Relaxed structures: Fd-3m MgRh2O4(110) on P-62m SrAs(10-10)

1 cell of MgRh2O4(110) on 1 of SrAs(10-10), with [1-10] along [0001]; the film is strained by +3.5% and −3.1% in the plane and +0.1% along its normal. The learned potential PET-MAD placed the film on the substrate, for up to three pairs of terminations. DFT then relaxed up to 6 Å on each side of the interface, with the rest of the substrate held and the rest of the film rigid, and the same atoms of each slab alone.

The interface (24 As, 16 Mg, 64 O, 32 Rh and 24 Sr atoms), relaxed in r2SCAN+rVV10:
160
Lattice="6.2422 0 0 0 8.2628 0 0 0 64.8" pbc="T T F"
Sr 3.122 2.33 6.597
As 1.247 0.028 6.69
As 4.988 0.028 6.684
Sr 0.001 5.605 6.825
As 1.867 4.143 8.883
As 4.378 4.144 8.88
Sr 6.239 1.588 9.037
Sr 3.121 7.087 8.977
Sr 0 5.413 11.19
As 1.277 0 11.354
As 4.966 0 11.354
Sr 3.121 2.665 11.51
Sr 3.121 6.796 13.585
As 1.277 4.131 13.74
As 4.966 4.131 13.74
Sr 0 1.282 13.905
As 1.875 0 16.125
As 4.367 0 16.125
Sr 3.121 2.934 16.125
Sr 0 5.699 16.125
Sr 0 1.282 18.346
As 1.277 4.131 18.51
As 4.966 4.131 18.51
Sr 3.121 6.796 18.666
Sr 3.121 2.665 20.74
As 1.277 0 20.896
As 4.966 0 20.896
Sr 0 5.413 21.06
Sr 0 1.568 23.281
As 1.875 4.131 23.281
As 4.367 4.131 23.281
Sr 3.121 7.065 23.281
Sr 0 5.413 25.501
As 1.277 0 25.666
As 4.966 0 25.666
Sr 3.121 2.665 25.822
Sr 3.121 6.796 27.896
As 1.277 4.131 28.052
As 4.966 4.131 28.052
Sr 0 1.282 28.216
As 4.423 0.056 30.37
Sr 3.107 2.885 30.421
Sr 6.178 5.776 30.38
As 1.923 8.232 30.389
Sr 0.286 1.248 32.797
As 4.559 3.999 32.895
As 0.844 4.48 32.939
Sr 3.509 6.997 33.117
O 1.896 0.088 34.246
O 5.014 0.292 34.275
Rh 2.289 3.275 34.257
O 0.624 2.355 35.387
Rh 0.363 0.233 35.544
Rh 3.466 0.268 35.562
Mg 5.118 3.284 35.602
O 3.551 6.53 35.624
O 3.423 2.299 35.685
Mg 1.874 5.541 35.725
O 0.225 6.552 35.76
O 1.909 0.292 36.905
O 5.026 0.25 36.916
Rh 1.906 2.314 37.049
Rh 4.99 6.463 37.042
O 4.998 4.42 37.224
O 1.864 4.341 37.27
O 0.47 2.34 38.549
Mg 4.986 1.312 38.573
O 3.25 2.336 38.589
Rh 0.302 4.384 38.579
Rh 3.426 4.381 38.579
O 0.133 6.424 38.582
O 3.572 6.417 38.572
Mg 1.858 7.461 38.564
O 1.859 4.357 39.922
O 4.978 4.408 39.919
Rh 1.857 2.319 40.08
Rh 4.978 6.447 40.078
O 4.979 0.224 40.235
O 1.858 0.278 40.238
Rh 0.296 0.25 41.588
Rh 3.42 0.254 41.587
O 0.457 2.291 41.589
O 3.261 2.291 41.589
Mg 4.979 3.329 41.588
Mg 1.858 5.441 41.59
O 0.135 6.475 41.588
O 3.577 6.477 41.588
O 4.98 0.226 42.941
O 1.857 0.277 42.938
Rh 1.857 2.315 43.097
Rh 4.978 6.45 43.099
O 1.858 4.356 43.254
O 4.979 4.41 43.257
Mg 4.979 1.31 44.609
O 0.456 2.345 44.607
O 3.256 2.344 44.607
Rh 0.298 4.385 44.606
Rh 3.417 4.382 44.607
O 0.14 6.423 44.608
O 3.578 6.422 44.608
Mg 1.858 7.46 44.607
O 1.859 4.357 45.96
O 4.978 4.408 45.957
Rh 1.857 2.319 46.118
Rh 4.978 6.447 46.116
O 4.979 0.224 46.273
O 1.858 0.278 46.276
Rh 0.296 0.25 47.626
Rh 3.42 0.254 47.626
O 0.457 2.291 47.627
O 3.261 2.291 47.627
Mg 4.979 3.329 47.626
Mg 1.858 5.441 47.628
O 0.135 6.475 47.626
O 3.577 6.477 47.626
O 4.98 0.226 48.979
O 1.857 0.277 48.976
Rh 1.857 2.315 49.135
Rh 4.978 6.45 49.137
O 1.858 4.356 49.292
O 4.979 4.41 49.295
Mg 4.979 1.31 50.647
O 0.456 2.345 50.646
O 3.256 2.344 50.645
Rh 0.298 4.385 50.645
Rh 3.417 4.382 50.645
O 0.14 6.423 50.646
O 3.578 6.422 50.646
Mg 1.858 7.46 50.645
O 1.859 4.357 51.998
O 4.978 4.408 51.995
Rh 1.857 2.319 52.156
Rh 4.978 6.447 52.154
O 4.979 0.224 52.311
O 1.858 0.278 52.314
Mg 4.979 3.372 53.643
Rh 0.298 0.246 53.66
Rh 3.416 0.248 53.66
O 0.437 2.287 53.665
O 3.28 2.288 53.664
Mg 1.857 5.404 53.655
O 0.13 6.454 53.678
O 3.584 6.455 53.679
O 4.979 0.214 54.998
O 1.857 0.267 55.028
Rh 1.858 2.336 55.203
Rh 4.98 6.441 55.189
O 1.859 4.383 55.346
O 4.981 4.372 55.353
Mg 4.978 1.723 56.238
Mg 1.856 7.216 56.491
O 0.448 2.434 56.615
O 3.264 2.433 56.618
Rh 0.328 4.418 56.746
Rh 3.386 4.419 56.747
O 0.074 6.513 56.727
O 3.64 6.516 56.725
O 1.855 4.768 57.882
O 4.978 4.543 58.03
Rh 4.976 6.472 58.233

The strained slab of Fd-3m MgRh2O4(110) alone (16 Mg, 64 O and 32 Rh atoms), relaxed in r2SCAN+rVV10:
112
Lattice="6.2422 0 0 0 8.2628 0 0 0 38.4" pbc="T T F"
Rh 1.832 2.23 6.996
O 1.866 0.346 7.304
O 4.985 0.602 7.422
Rh 0.274 0.278 8.566
Rh 3.451 0.284 8.564
O 0.507 2.381 8.614
O 3.216 2.374 8.607
O 0.149 6.571 8.712
O 3.579 6.573 8.712
Mg 4.979 3.111 8.838
Mg 1.866 5.83 9.063
O 1.862 0.247 9.958
O 4.986 0.285 9.957
Rh 1.864 2.314 10.121
Rh 4.985 6.486 10.104
O 1.864 4.347 10.324
O 4.985 4.433 10.3
O 0.468 2.338 11.649
O 3.263 2.337 11.648
Mg 4.987 1.295 11.663
Rh 0.303 4.389 11.659
Rh 3.427 4.389 11.658
O 0.159 6.43 11.653
O 3.568 6.43 11.652
Mg 1.864 7.511 11.672
O 1.866 4.368 13.005
O 4.985 4.419 13.001
Rh 1.864 2.329 13.162
Rh 4.985 6.457 13.16
O 4.986 0.235 13.317
O 1.865 0.289 13.32
Rh 0.303 0.261 14.67
Rh 3.427 0.264 14.67
O 0.464 2.301 14.671
O 3.268 2.301 14.671
Mg 4.986 3.339 14.67
Mg 1.865 5.452 14.672
O 0.142 6.485 14.67
O 3.584 6.487 14.671
O 4.987 0.236 16.023
O 1.864 0.287 16.02
Rh 1.864 2.326 16.179
Rh 4.985 6.461 16.181
O 1.865 4.366 16.336
O 4.986 4.42 16.339
Mg 4.986 1.32 17.691
O 0.463 2.356 17.689
O 3.263 2.354 17.689
Rh 0.305 4.396 17.689
Rh 3.424 4.392 17.689
O 0.147 6.433 17.69
O 3.585 6.432 17.69
Mg 1.865 7.471 17.689
O 1.866 4.368 19.043
O 4.985 4.419 19.039
Rh 1.864 2.329 19.2
Rh 4.985 6.457 19.198
O 4.986 0.235 19.355
O 1.865 0.289 19.358
Rh 0.303 0.261 20.708
Rh 3.427 0.264 20.708
O 0.464 2.301 20.709
O 3.268 2.301 20.709
Mg 4.986 3.339 20.708
Mg 1.865 5.452 20.71
O 0.142 6.485 20.708
O 3.584 6.487 20.709
O 4.987 0.236 22.062
O 1.864 0.287 22.058
Rh 1.864 2.326 22.218
Rh 4.985 6.461 22.22
O 1.865 4.366 22.374
O 4.986 4.42 22.377
Mg 4.986 1.32 23.729
O 0.463 2.356 23.728
O 3.263 2.354 23.727
Rh 0.305 4.396 23.727
Rh 3.424 4.392 23.727
O 0.147 6.433 23.728
O 3.585 6.432 23.728
Mg 1.865 7.471 23.727
O 1.866 4.368 25.081
O 4.985 4.419 25.077
Rh 1.864 2.329 25.238
Rh 4.985 6.457 25.237
O 4.986 0.235 25.393
O 1.865 0.289 25.396
Rh 0.305 0.257 26.742
Rh 3.423 0.258 26.742
O 0.444 2.298 26.747
O 3.287 2.298 26.746
Mg 4.986 3.382 26.725
Mg 1.864 5.414 26.737
O 0.137 6.465 26.76
O 3.591 6.465 26.761
O 4.986 0.225 28.081
O 1.864 0.278 28.11
Rh 1.865 2.346 28.285
Rh 4.987 6.451 28.271
O 1.866 4.393 28.429
O 4.988 4.383 28.435
Mg 4.985 1.734 29.32
Mg 1.863 7.226 29.573
O 0.455 2.444 29.697
O 3.271 2.443 29.7
Rh 0.335 4.429 29.828
Rh 3.393 4.43 29.829
O 0.081 6.524 29.809
O 3.647 6.526 29.807
O 1.863 4.779 30.964
O 4.985 4.554 31.112
Rh 4.983 6.482 31.316

The interface (24 As, 16 Mg, 64 O, 32 Rh and 24 Sr atoms), relaxed in r2SCAN+rVV10:
160
Lattice="6.2422 0 0 0 8.2628 0 0 0 64.8" pbc="T T F"
As 1.247 0.028 6.849
As 4.988 0.028 6.844
Sr 3.122 2.33 6.757
Sr 0.001 5.605 6.985
As 1.867 4.143 9.043
As 4.378 4.144 9.04
Sr 3.121 7.087 9.137
Sr 6.239 1.588 9.197
Sr 0 5.413 11.35
As 1.277 0 11.514
As 4.966 0 11.514
Sr 3.121 2.665 11.67
Sr 3.121 6.796 13.744
As 1.277 4.131 13.9
As 4.966 4.131 13.9
Sr 0 1.282 14.064
As 1.875 0 16.285
As 4.367 0 16.285
Sr 3.121 2.934 16.285
Sr 0 5.699 16.285
Sr 0 1.282 18.505
As 1.277 4.131 18.67
As 4.966 4.131 18.67
Sr 3.121 6.796 18.826
Sr 3.121 2.665 20.9
As 1.277 0 21.055
As 4.966 0 21.055
Sr 0 5.413 21.22
Sr 0 1.568 23.441
As 1.875 4.131 23.441
As 4.367 4.131 23.441
Sr 3.121 7.065 23.441
Sr 0 5.413 25.661
As 1.277 0 25.826
As 4.966 0 25.826
Sr 3.121 2.665 25.981
Sr 3.121 6.796 28.056
As 1.277 4.131 28.211
As 4.966 4.131 28.211
Sr 0 1.282 28.376
As 1.861 0.012 30.475
As 4.378 0.01 30.482
Sr 3.119 2.833 30.565
Sr 0.002 5.774 30.607
Sr 6.223 1.421 32.959
Sr 3.107 6.925 33.058
As 4.942 4.354 33.224
As 1.297 4.345 33.282
Rh 3.134 3.039 33.894
O 1.589 0.07 34.135
O 4.595 0.074 34.167
Mg 6.229 8.012 35.195
O 6.198 2.125 35.347
Rh 6.197 4.147 35.298
Rh 3.083 0.24 35.5
O 3.061 2.15 35.533
O 6.191 6.171 35.722
O 3.072 6.497 35.737
O 1.572 0.139 36.987
O 4.558 0.148 37.014
O 1.323 4.284 37.043
O 4.806 4.29 37.034
Rh 1.507 6.322 37.028
Rh 4.63 6.328 37.026
Mg 6.181 1.445 37.127
Mg 3.066 3.364 37.079
O 6.19 6.33 38.386
O 3.069 6.426 38.383
Rh 3.063 0.186 38.532
Rh 6.182 4.314 38.538
O 3.061 2.233 38.721
O 6.182 2.311 38.789
O 1.66 0.225 40.062
O 4.464 0.225 40.061
Rh 1.499 2.266 40.061
Rh 4.623 2.262 40.06
O 1.338 4.304 40.061
O 4.78 4.302 40.061
Mg 3.061 5.337 40.063
Mg 6.182 7.45 40.06
O 3.06 2.239 41.41
O 6.183 2.29 41.414
Rh 3.06 0.2 41.57
Rh 6.181 4.328 41.572
O 3.061 6.423 41.727
O 6.182 6.369 41.73
O 1.659 0.17 43.08
O 4.459 0.172 43.08
Mg 6.182 1.206 43.082
Mg 3.061 3.318 43.08
O 1.343 4.356 43.081
O 4.781 4.357 43.081
Rh 1.502 6.393 43.079
Rh 4.62 6.397 43.08
O 3.062 6.421 44.433
O 6.181 6.37 44.43
Rh 3.06 0.197 44.591
Rh 6.181 4.332 44.589
O 3.061 2.238 44.749
O 6.182 2.292 44.746
O 1.66 0.225 46.1
O 4.464 0.225 46.099
Rh 1.499 2.266 46.099
Rh 4.623 2.262 46.099
O 1.338 4.304 46.099
O 4.78 4.302 46.099
Mg 3.061 5.337 46.101
Mg 6.182 7.45 46.099
O 3.06 2.239 47.449
O 6.183 2.29 47.452
Rh 3.06 0.2 47.608
Rh 6.181 4.328 47.61
O 3.061 6.423 47.765
O 6.182 6.369 47.768
O 1.659 0.17 49.118
O 4.459 0.172 49.118
Mg 6.182 1.206 49.12
Mg 3.061 3.318 49.118
O 1.343 4.356 49.119
O 4.781 4.357 49.119
Rh 1.502 6.393 49.117
Rh 4.62 6.397 49.118
O 3.062 6.421 50.471
O 6.181 6.37 50.468
Rh 3.06 0.197 50.629
Rh 6.181 4.332 50.627
O 3.061 2.238 50.787
O 6.182 2.292 50.784
O 1.66 0.225 52.138
O 4.464 0.225 52.138
Rh 1.499 2.266 52.137
Rh 4.623 2.262 52.137
O 1.338 4.304 52.137
O 4.78 4.302 52.137
Mg 3.061 5.337 52.139
Mg 6.182 7.45 52.137
O 3.064 2.242 53.461
O 6.188 2.278 53.489
Rh 3.08 0.198 53.639
Rh 6.181 4.324 53.665
O 3.067 6.43 53.776
O 6.181 6.355 53.792
O 4.56 0.163 55.048
O 1.709 0.178 55.149
Mg 3.072 3.394 55.052
Rh 1.491 6.408 55.148
Rh 4.638 6.42 55.15
Mg 6.219 1.217 55.2
O 1.338 4.373 55.162
O 4.777 4.381 55.178
O 6.178 6.321 56.424
O 3.049 6.544 56.482
Rh 3.042 0.357 56.607
O 3.167 2.273 56.665
O 0.071 2.332 56.807
Rh 6.14 4.328 56.757
Rh 1.688 2.224 57.787
Mg 3.078 5.122 57.802
O 1.403 4.23 58.064
O 4.804 4.454 58.057

The strained slab of Fd-3m MgRh2O4(110) alone (16 Mg, 64 O and 32 Rh atoms), relaxed in r2SCAN+rVV10:
112
Lattice="6.2422 0 0 0 8.2628 0 0 0 38.4" pbc="T T F"
O 4.427 0.296 7.143
O 1.607 0.097 7.24
Mg 6.106 7.652 7.43
Rh 4.829 2.239 7.573
Rh 2.96 0.213 8.516
O 3.192 2.181 8.527
Rh 6.147 4.216 8.65
O 0.093 2.305 8.652
O 6.136 6.291 8.805
O 3.049 6.52 8.884
O 1.637 0.165 10.13
O 4.441 0.17 10.112
Mg 3.087 3.328 10.134
O 4.814 4.364 10.148
Rh 1.506 6.388 10.144
Rh 4.6 6.405 10.145
Mg 6.176 1.155 10.256
O 1.439 4.387 10.274
O 6.175 6.376 11.502
O 3.041 6.457 11.498
Rh 3.051 0.221 11.637
Rh 6.194 4.347 11.66
O 3.059 2.259 11.82
O 6.177 2.308 11.839
O 1.653 0.243 13.165
O 4.458 0.242 13.165
Rh 1.493 2.283 13.164
Rh 4.616 2.28 13.164
O 1.332 4.321 13.165
O 4.774 4.319 13.165
Mg 3.055 5.355 13.166
Mg 6.176 7.467 13.164
O 3.054 2.256 14.514
O 6.176 2.308 14.518
Rh 3.054 0.218 14.674
Rh 6.175 4.346 14.676
O 3.055 6.441 14.831
O 6.175 6.387 14.834
O 1.653 0.188 16.184
O 4.453 0.19 16.184
Mg 6.176 1.223 16.185
Mg 3.054 3.336 16.183
O 1.337 4.374 16.184
O 4.774 4.374 16.184
Rh 1.495 6.411 16.183
Rh 4.614 6.415 16.183
O 3.055 6.439 17.537
O 6.175 6.388 17.533
Rh 3.054 0.214 17.695
Rh 6.175 4.349 17.693
O 6.176 2.309 17.85
O 3.054 2.255 17.853
O 1.653 0.243 19.203
O 4.458 0.242 19.203
Rh 1.493 2.283 19.203
Rh 4.616 2.28 19.202
O 1.332 4.321 19.203
O 4.774 4.319 19.203
Mg 3.055 5.355 19.204
Mg 6.176 7.467 19.202
O 3.054 2.256 20.552
O 6.176 2.308 20.556
Rh 3.054 0.218 20.712
Rh 6.175 4.346 20.714
O 3.055 6.441 20.869
O 6.175 6.387 20.872
O 1.653 0.188 22.222
O 4.453 0.19 22.222
Mg 6.176 1.223 22.224
Mg 3.054 3.336 22.221
O 1.337 4.374 22.222
O 4.774 4.374 22.222
Rh 1.495 6.411 22.221
Rh 4.614 6.415 22.222
O 3.055 6.439 23.575
O 6.175 6.388 23.571
Rh 3.054 0.214 23.733
Rh 6.175 4.349 23.731
O 3.054 2.255 23.891
O 6.176 2.309 23.888
O 1.653 0.243 25.241
O 4.458 0.242 25.241
Rh 1.493 2.283 25.241
Rh 4.616 2.28 25.24
O 1.332 4.321 25.241
O 4.774 4.319 25.241
Mg 3.055 5.355 25.243
Mg 6.176 7.467 25.24
O 3.058 2.26 26.564
O 6.181 2.296 26.592
Rh 3.074 0.216 26.742
Rh 6.175 4.341 26.768
O 3.06 6.447 26.88
O 6.175 6.373 26.896
O 4.554 0.181 28.152
Mg 3.066 3.412 28.155
O 1.703 0.196 28.253
Mg 6.212 1.234 28.304
O 1.332 4.39 28.265
O 4.77 4.398 28.282
Rh 1.484 6.426 28.252
Rh 4.632 6.438 28.253
O 6.172 6.339 29.528
O 3.043 6.562 29.585
Rh 3.036 0.374 29.711
O 3.161 2.291 29.769
O 0.065 2.349 29.91
Rh 6.134 4.346 29.86
Rh 1.682 2.242 30.89
Mg 3.072 5.139 30.906
O 1.397 4.247 31.167
O 4.798 4.472 31.161

The interface (24 As, 16 Mg, 64 O, 32 Rh and 24 Sr atoms), relaxed in r2SCAN+rVV10:
160
Lattice="6.2422 0 0 0 8.2628 0 0 0 64.8" pbc="T T F"
Sr 3.122 2.33 6.637
As 1.247 0.028 6.73
As 4.988 0.028 6.724
Sr 0.001 5.605 6.866
As 1.867 4.143 8.923
As 4.378 4.144 8.921
Sr 3.121 7.087 9.017
Sr 6.239 1.588 9.078
Sr 0 5.413 11.23
As 1.277 0 11.395
As 4.966 0 11.395
Sr 3.121 2.665 11.55
Sr 3.121 6.796 13.625
As 1.277 4.131 13.78
As 4.966 4.131 13.78
Sr 0 1.282 13.945
As 1.875 0 16.165
As 4.367 0 16.165
Sr 3.121 2.934 16.165
Sr 0 5.699 16.165
Sr 0 1.282 18.386
As 1.277 4.131 18.551
As 4.966 4.131 18.551
Sr 3.121 6.796 18.706
Sr 3.121 2.665 20.781
As 1.277 0 20.936
As 4.966 0 20.936
Sr 0 5.413 21.101
Sr 0 1.568 23.321
As 1.875 4.131 23.321
As 4.367 4.131 23.321
Sr 3.121 7.065 23.321
Sr 0 5.413 25.542
As 1.277 0 25.706
As 4.966 0 25.706
Sr 3.121 2.665 25.862
Sr 3.121 6.796 27.936
As 1.277 4.131 28.092
As 4.966 4.131 28.092
Sr 0 1.282 28.257
Sr 0.043 5.797 30.356
As 4.385 8.237 30.373
As 1.842 0.053 30.497
Sr 3.108 2.849 30.558
As 5.662 3.48 32.208
As 1.498 4.392 33.038
Sr 3.21 7.17 32.954
Sr 0.077 0.749 33.543
Rh 3.906 3.139 33.81
O 3.992 1.033 33.906
O 3.973 5.182 34.065
Rh 2.338 5.266 35.256
O 2.18 7.352 35.268
Rh 5.517 5.338 35.367
O 5.594 7.387 35.438
O 2.6 3.249 35.532
O 5.393 3.264 35.464
Mg 3.849 0.159 35.635
Mg 0.861 2.93 36.25
O 0.843 5.275 36.702
O 4.017 5.37 36.736
Rh 0.843 7.413 36.841
Rh 4.004 3.329 36.951
O 0.874 1.173 37.117
O 4 1.309 37.186
Mg 4.015 6.447 38.422
O 2.275 7.472 38.42
O 5.741 7.482 38.45
Rh 2.436 1.26 38.476
Rh 5.568 1.261 38.478
O 2.553 3.329 38.454
O 5.467 3.327 38.454
Mg 0.884 4.464 38.536
O 0.885 1.276 39.812
O 4.008 1.327 39.816
Rh 4.007 3.365 39.974
Rh 0.885 7.5 39.972
O 4.007 5.406 40.132
O 0.886 5.46 40.129
Mg 4.007 0.243 41.484
Mg 0.886 2.356 41.481
O 2.606 3.394 41.482
O 5.41 3.393 41.482
Rh 2.445 5.434 41.482
Rh 5.569 5.431 41.481
O 2.284 7.472 41.482
O 5.726 7.47 41.482
O 4.006 5.407 42.831
O 0.887 5.459 42.835
Rh 4.006 3.369 42.991
Rh 0.885 7.497 42.993
O 4.007 1.329 43.148
O 0.886 1.275 43.151
Rh 2.448 1.299 44.5
Rh 5.566 1.303 44.501
O 2.605 3.339 44.501
O 5.405 3.341 44.501
Mg 0.886 4.374 44.503
Mg 4.007 6.487 44.501
O 2.289 7.525 44.501
O 5.727 7.525 44.502
O 0.885 1.276 45.85
O 4.008 1.327 45.854
Rh 4.007 3.365 46.012
Rh 0.885 7.5 46.01
O 4.007 5.406 46.17
O 0.886 5.46 46.167
Mg 4.007 0.243 47.522
Mg 0.886 2.356 47.52
O 2.606 3.394 47.52
O 5.41 3.393 47.52
Rh 2.445 5.434 47.52
Rh 5.569 5.431 47.519
O 2.284 7.472 47.52
O 5.726 7.47 47.52
O 4.006 5.407 48.87
O 0.887 5.459 48.873
Rh 4.006 3.369 49.029
Rh 0.885 7.497 49.031
O 0.886 1.275 49.189
O 4.007 1.329 49.186
Rh 2.448 1.299 50.538
Rh 5.566 1.303 50.539
O 2.605 3.339 50.539
O 5.405 3.341 50.539
Mg 0.886 4.374 50.541
Mg 4.007 6.487 50.539
O 2.289 7.525 50.539
O 5.727 7.525 50.54
O 0.885 1.276 51.889
O 4.008 1.327 51.892
Rh 0.885 7.5 52.048
Rh 4.007 3.365 52.05
O 4.007 5.406 52.208
O 0.886 5.46 52.205
Mg 4.007 0.266 53.548
O 2.601 3.392 53.538
O 5.416 3.393 53.535
Mg 0.886 2.388 53.566
Rh 2.439 5.423 53.556
Rh 5.573 5.422 53.556
O 2.276 7.474 53.573
O 5.735 7.473 53.573
O 0.886 5.448 54.915
O 4.006 5.399 54.895
Rh 4.01 3.361 55.079
Rh 0.886 7.487 55.061
O 0.884 1.224 55.184
O 4.008 1.331 55.212
O 2.558 3.272 56.437
O 5.459 3.275 56.442
Mg 4.005 6.551 56.432
Rh 2.461 1.319 56.563
Rh 5.554 1.321 56.563
O 2.304 7.514 56.597
O 5.709 7.512 56.597
Mg 0.891 4.284 56.651
O 0.885 1.145 57.792
Rh 0.888 7.292 57.977
O 0.913 5.47 58.193

The strained slab of Fd-3m MgRh2O4(110) alone (16 Mg, 64 O and 32 Rh atoms), relaxed in r2SCAN+rVV10:
112
Lattice="6.2422 0 0 0 8.2628 0 0 0 38.4" pbc="T T F"
Rh 3.058 3.458 7.057
O 3.898 5.218 7.32
O 2.601 1.643 7.379
Rh 2.213 5.531 8.342
Mg 3.763 0.362 8.495
Mg 0.989 2.364 8.54
Rh 5.473 5.488 8.478
O 2.194 7.414 8.619
O 5.462 7.521 8.62
O 5.572 3.45 8.69
O 2.54 3.668 8.898
O 0.762 5.567 9.753
O 4.301 5.394 10.033
Rh 0.758 7.574 9.95
Rh 4.079 3.456 10.081
O 0.854 1.319 10.199
O 3.977 1.407 10.201
Rh 2.418 1.366 11.523
Rh 5.546 1.361 11.539
O 2.594 3.417 11.545
Mg 0.862 4.475 11.469
Mg 3.986 6.604 11.528
O 2.223 7.579 11.482
O 5.437 3.38 11.585
O 5.699 7.605 11.551
O 0.865 1.343 12.873
O 3.988 1.395 12.876
Rh 3.987 3.433 13.034
Rh 0.865 7.568 13.032
O 0.867 5.528 13.189
O 3.987 5.474 13.192
Mg 3.988 0.31 14.544
Mg 0.866 2.423 14.542
O 2.586 3.461 14.543
O 5.391 3.461 14.543
Rh 2.426 5.502 14.542
Rh 5.549 5.498 14.541
O 2.265 7.54 14.542
O 5.707 7.538 14.542
O 0.867 5.526 15.895
O 3.987 5.475 15.892
Rh 3.987 3.436 16.051
Rh 0.866 7.564 16.053
O 0.866 1.342 16.211
O 3.988 1.396 16.208
Rh 2.428 1.367 17.561
Rh 5.547 1.37 17.561
O 2.586 3.406 17.561
O 5.386 3.408 17.561
Mg 0.867 4.442 17.563
Mg 3.987 6.554 17.561
O 2.269 7.592 17.562
O 5.707 7.593 17.562
O 0.865 1.343 18.911
O 3.988 1.395 18.915
Rh 3.987 3.433 19.072
Rh 0.865 7.568 19.07
O 0.867 5.528 19.227
O 3.987 5.474 19.23
Mg 3.988 0.31 20.582
Mg 0.866 2.423 20.58
O 2.586 3.461 20.581
O 5.391 3.461 20.581
Rh 2.426 5.502 20.58
Rh 5.549 5.498 20.58
O 2.265 7.54 20.58
O 5.707 7.538 20.581
O 0.867 5.526 21.933
O 3.987 5.475 21.93
Rh 3.987 3.436 22.089
Rh 0.866 7.564 22.091
O 0.866 1.342 22.249
O 3.988 1.396 22.246
Rh 2.428 1.367 23.599
Rh 5.547 1.37 23.599
O 2.586 3.406 23.6
O 5.386 3.408 23.599
Mg 0.867 4.442 23.601
Mg 3.987 6.554 23.599
O 2.269 7.592 23.6
O 5.707 7.593 23.6
O 0.865 1.343 24.949
O 3.988 1.395 24.953
Rh 3.987 3.433 25.11
Rh 0.865 7.568 25.109
O 0.867 5.528 25.265
O 3.987 5.474 25.268
Mg 3.987 0.333 26.609
Mg 0.867 2.455 26.626
O 2.581 3.459 26.599
O 5.396 3.46 26.595
Rh 2.42 5.491 26.617
Rh 5.554 5.489 26.616
O 2.257 7.542 26.633
O 5.716 7.54 26.633
O 0.867 5.515 27.975
O 3.987 5.466 27.956
Rh 3.99 3.429 28.139
Rh 0.866 7.554 28.121
O 0.864 1.291 28.244
O 3.988 1.399 28.273
O 2.538 3.34 29.497
O 5.439 3.342 29.502
Mg 3.985 6.619 29.492
Rh 2.442 1.386 29.623
Rh 5.534 1.389 29.624
Mg 0.872 4.352 29.712
O 2.284 7.581 29.657
O 5.69 7.579 29.657
O 0.866 1.212 30.852
Rh 0.869 7.36 31.038
O 0.894 5.538 31.253
